Relaxed structures from a DFT study of an adlayer of NO on Rh(211)

They can include metastable forms and reference structures, such as a clean host or a free molecule. Learned potentials proposed many of the starting structures, and made any amorphous part.

A slab (N19O19Rh72), relaxed in rev-vdW-DF2 with the first 36 atoms held:
110
Lattice="10.4379 0 0 -2.0876 10.227 0 0 0 25" pbc="T T F"
Rh 9.394 0.852 6
Rh 7.307 2.557 6
Rh 5.219 4.261 6
Rh 3.131 5.966 6
Rh 1.044 7.67 6
Rh -1.044 9.375 6
Rh 3.479 0 6.778
Rh 1.392 1.704 6.778
Rh -0.696 3.409 6.778
Rh 7.654 5.114 6.778
Rh 5.567 6.818 6.778
Rh 3.479 8.523 6.778
Rh 5.915 0.852 7.556
Rh 3.827 2.557 7.556
Rh 1.74 4.261 7.556
Rh -0.348 5.966 7.556
Rh 8.002 7.67 7.556
Rh 5.915 9.375 7.556
Rh 0 0 8.334
Rh 8.35 1.704 8.334
Rh 6.263 3.409 8.334
Rh 4.175 5.114 8.334
Rh 2.088 6.818 8.334
Rh 0 8.523 8.334
Rh 2.436 0.852 9.112
Rh 0.348 2.557 9.112
Rh 8.698 4.261 9.112
Rh 6.611 5.966 9.112
Rh 4.523 7.67 9.112
Rh 2.436 9.375 9.112
Rh 6.959 0 9.89
Rh 4.871 1.704 9.89
Rh 2.783 3.409 9.89
Rh 0.696 5.114 9.89
Rh -1.392 6.818 9.89
Rh 6.959 8.523 9.89
Rh 9.405 0.866 10.61
Rh 7.306 2.551 10.683
Rh 5.218 4.253 10.67
Rh 3.12 5.954 10.672
Rh 1.034 7.669 10.671
Rh -1.048 9.372 10.684
Rh 3.454 0.001 11.386
Rh 1.386 1.709 11.416
Rh -0.689 3.403 11.422
Rh 7.663 5.094 11.388
Rh 5.567 6.79 11.364
Rh 3.452 8.515 11.362
Rh 5.864 9.315 12.119
Rh 5.844 0.84 12.228
Rh 3.821 2.565 12.247
Rh 1.742 4.257 12.239
Rh -0.334 5.959 12.248
Rh 8.009 7.602 12.229
Rh 8.245 1.616 13.07
Rh 6.181 3.32 13.118
Rh 4.148 5.104 13.098
Rh 2.075 6.785 13.09
Rh -0.097 8.405 13.146
Rh 8.279 10.118 13.054
Rh 6.622 5.984 13.701
Rh 4.564 7.722 13.706
Rh 2.429 9.373 13.691
Rh 2.442 0.821 13.813
Rh 8.694 4.277 13.817
N 6.425 9.998 13.835
Rh 0.334 2.532 13.894
N 0.617 0.7 14.73
N 8.899 2.447 14.744
N 6.871 4.28 14.749
Rh 2.912 3.419 14.761
Rh 0.746 5.168 14.762
N 4.944 6.094 14.791
N 2.896 7.767 14.787
N 0.714 9.251 14.768
O 6.005 9.465 14.925
Rh 5.141 1.464 14.985
Rh 8.782 6.972 15.129
N 3.213 1.567 15.601
N 1.085 3.365 15.648
N 9.336 5.076 15.645
O 0.397 0.397 15.909
O 8.617 2.191 15.914
O 6.749 4.161 15.95
O 4.812 5.975 15.988
O 2.804 7.623 15.984
O 0.624 9.118 15.968
N 5.654 0.263 16.441
N 3.713 3.997 16.472
N 1.22 6.038 16.464
N 5.283 2.797 16.618
N 7.499 7.01 16.603
O 2.846 1.282 16.711
O 9.149 4.616 16.739
N -0.267 7.297 16.698
Rh 7.499 8.963 16.714
O 0.829 3.04 16.774
Rh 7.623 0.45 16.991
O 2.828 9.972 17.212
O 7.167 6.233 17.425
O 3.358 4.117 17.575
O 1.48 5.705 17.55
N 5.665 8.879 17.588
O 5.442 2.621 17.759
O -0.424 7.377 17.849
O 5.072 8.109 18.249
N 8.441 9.356 18.319
N 7.785 1.419 18.563
O 8.12 9.094 19.413
O 7.608 1.167 19.69

A slab (N19O19Rh72), relaxed in rev-vdW-DF2 with the first 36 atoms held:
110
Lattice="10.4379 0 0 -2.0876 10.227 0 0 0 25" pbc="T T F"
Rh 9.394 0.852 6
Rh 7.307 2.557 6
Rh 5.219 4.261 6
Rh 3.131 5.966 6
Rh 1.044 7.67 6
Rh -1.044 9.375 6
Rh 3.479 0 6.778
Rh 1.392 1.704 6.778
Rh -0.696 3.409 6.778
Rh 7.654 5.114 6.778
Rh 5.567 6.818 6.778
Rh 3.479 8.523 6.778
Rh 5.915 0.852 7.556
Rh 3.827 2.557 7.556
Rh 1.74 4.261 7.556
Rh -0.348 5.966 7.556
Rh 8.002 7.67 7.556
Rh 5.915 9.375 7.556
Rh 0 0 8.334
Rh 8.35 1.704 8.334
Rh 6.263 3.409 8.334
Rh 4.175 5.114 8.334
Rh 2.088 6.818 8.334
Rh 0 8.523 8.334
Rh 2.436 0.852 9.112
Rh 0.348 2.557 9.112
Rh 8.698 4.261 9.112
Rh 6.611 5.966 9.112
Rh 4.523 7.67 9.112
Rh 2.436 9.375 9.112
Rh 6.959 0 9.89
Rh 4.871 1.704 9.89
Rh 2.783 3.409 9.89
Rh 0.696 5.114 9.89
Rh -1.392 6.818 9.89
Rh 6.959 8.523 9.89
Rh 9.405 0.866 10.611
Rh 7.304 2.551 10.684
Rh 5.22 4.252 10.671
Rh 3.122 5.952 10.672
Rh 1.036 7.668 10.67
Rh -1.049 9.373 10.683
Rh 3.458 0.005 11.388
Rh 1.385 1.71 11.422
Rh -0.691 3.405 11.416
Rh 7.661 5.089 11.386
Rh 5.565 6.79 11.362
Rh 3.451 8.517 11.364
Rh 5.866 9.313 12.119
Rh 5.846 0.845 12.229
Rh 3.818 2.569 12.248
Rh 1.735 4.263 12.239
Rh -0.339 5.961 12.246
Rh 8.005 7.598 12.228
Rh 8.258 1.613 13.055
Rh 6.168 3.291 13.146
Rh 4.145 5.094 13.09
Rh 2.084 6.789 13.098
Rh -0.071 8.424 13.119
Rh 8.285 10.106 13.071
Rh 6.61 5.96 13.691
Rh 4.565 7.721 13.706
Rh 2.451 9.389 13.701
Rh 2.451 0.851 13.817
Rh 8.666 4.262 13.813
N 6.423 9.999 13.836
Rh 0.326 2.538 13.894
N 0.617 0.687 14.744
N 8.912 2.45 14.73
N 0.731 9.293 14.749
Rh 2.825 3.471 14.761
N 6.833 4.254 14.769
Rh 0.678 5.244 14.761
N 4.943 6.095 14.786
N 2.894 7.768 14.791
O 5.983 9.482 14.925
Rh 8.755 7.037 14.987
Rh 5.073 1.478 15.128
N 3.104 1.642 15.644
N 0.991 3.442 15.648
N 9.242 5.167 15.601
O 0.422 0.36 15.914
O 8.66 2.174 15.909
O 0.638 9.151 15.95
O 6.721 4.138 15.968
O 4.82 5.976 15.983
O 2.804 7.614 15.988
N 7.474 7.298 16.441
N 3.584 4.108 16.463
N 1.083 6.144 16.473
N 5.367 0.227 16.602
N -0.406 7.44 16.619
Rh 7.279 0.619 16.711
O 2.69 1.366 16.738
N 5.113 2.902 16.696
O 9.035 4.751 16.711
O 0.724 3.127 16.774
Rh 7.263 9.265 16.992
O 7.114 6.47 17.212
O 2.584 9.976 17.425
O 3.205 4.298 17.549
O 1.272 5.819 17.576
N 5.476 9.036 17.592
O 5.22 2.763 17.848
O -0.611 7.561 17.76
N 7.475 1.624 18.315
O 4.841 8.307 18.261
N 8.179 9.621 18.564
O 7.279 1.259 19.409
O 7.973 9.397 19.692

A slab (N19O19Rh72), relaxed in rev-vdW-DF2 with the first 36 atoms held:
110
Lattice="10.4379 0 0 -2.0876 10.227 0 0 0 25" pbc="T T F"
Rh 9.394 0.852 6
Rh 7.307 2.557 6
Rh 5.219 4.261 6
Rh 3.131 5.966 6
Rh 1.044 7.67 6
Rh -1.044 9.375 6
Rh 3.479 0 6.778
Rh 1.392 1.704 6.778
Rh -0.696 3.409 6.778
Rh 7.654 5.114 6.778
Rh 5.567 6.818 6.778
Rh 3.479 8.523 6.778
Rh 5.915 0.852 7.556
Rh 3.827 2.557 7.556
Rh 1.74 4.261 7.556
Rh -0.348 5.966 7.556
Rh 8.002 7.67 7.556
Rh 5.915 9.375 7.556
Rh 0 0 8.334
Rh 8.35 1.704 8.334
Rh 6.263 3.409 8.334
Rh 4.175 5.114 8.334
Rh 2.088 6.818 8.334
Rh 0 8.523 8.334
Rh 2.436 0.852 9.112
Rh 0.348 2.557 9.112
Rh 8.698 4.261 9.112
Rh 6.611 5.966 9.112
Rh 4.523 7.67 9.112
Rh 2.436 9.375 9.112
Rh 6.959 0 9.89
Rh 4.871 1.704 9.89
Rh 2.783 3.409 9.89
Rh 0.696 5.114 9.89
Rh -1.392 6.818 9.89
Rh 6.959 8.523 9.89
Rh 9.405 0.866 10.61
Rh 7.306 2.551 10.683
Rh 5.219 4.253 10.67
Rh 3.12 5.954 10.672
Rh 1.034 7.669 10.671
Rh -1.048 9.372 10.684
Rh 3.454 0.001 11.386
Rh 1.386 1.709 11.416
Rh -0.689 3.403 11.422
Rh 7.663 5.094 11.388
Rh 5.567 6.79 11.364
Rh 3.452 8.515 11.362
Rh 5.864 9.315 12.118
Rh 5.844 0.84 12.228
Rh 3.821 2.565 12.247
Rh 1.742 4.257 12.239
Rh -0.334 5.959 12.248
Rh 8.009 7.602 12.229
Rh 8.245 1.616 13.07
Rh 6.181 3.32 13.119
Rh 4.148 5.104 13.098
Rh 2.075 6.785 13.09
Rh -0.097 8.405 13.146
Rh 8.279 10.118 13.054
Rh 6.622 5.984 13.701
Rh 4.564 7.722 13.706
Rh 2.429 9.373 13.691
Rh 2.442 0.821 13.813
Rh 8.694 4.277 13.817
N 6.424 9.997 13.835
Rh 0.334 2.532 13.894
N 0.617 0.7 14.73
N 8.9 2.446 14.744
N 6.871 4.28 14.749
Rh 2.914 3.418 14.761
Rh 0.747 5.168 14.762
N 4.945 6.094 14.791
N 2.896 7.767 14.787
N 0.713 9.251 14.769
O 6.005 9.463 14.924
Rh 5.143 1.463 14.985
Rh 8.783 6.971 15.129
N 3.214 1.566 15.601
N 1.086 3.365 15.647
N 9.338 5.074 15.645
O 0.397 0.397 15.909
O 8.618 2.19 15.913
O 6.75 4.161 15.95
O 4.813 5.975 15.988
O 2.804 7.624 15.984
O 0.623 9.118 15.968
N 5.655 0.263 16.442
N 3.714 3.996 16.472
N 1.221 6.039 16.464
N 5.284 2.798 16.618
N 7.499 7.009 16.603
O 2.848 1.281 16.711
O 9.15 4.615 16.74
N -0.268 7.296 16.697
Rh 7.501 8.96 16.713
O 0.831 3.039 16.774
Rh 7.625 0.447 16.991
O 2.829 9.971 17.213
O 7.168 6.231 17.425
O 1.481 5.706 17.55
O 3.359 4.116 17.575
N 5.667 8.877 17.588
O 5.443 2.623 17.759
O -0.424 7.375 17.849
O 5.077 8.108 18.252
N 8.444 9.355 18.317
N 7.782 1.417 18.563
O 8.122 9.095 19.411
O 7.598 1.166 19.69
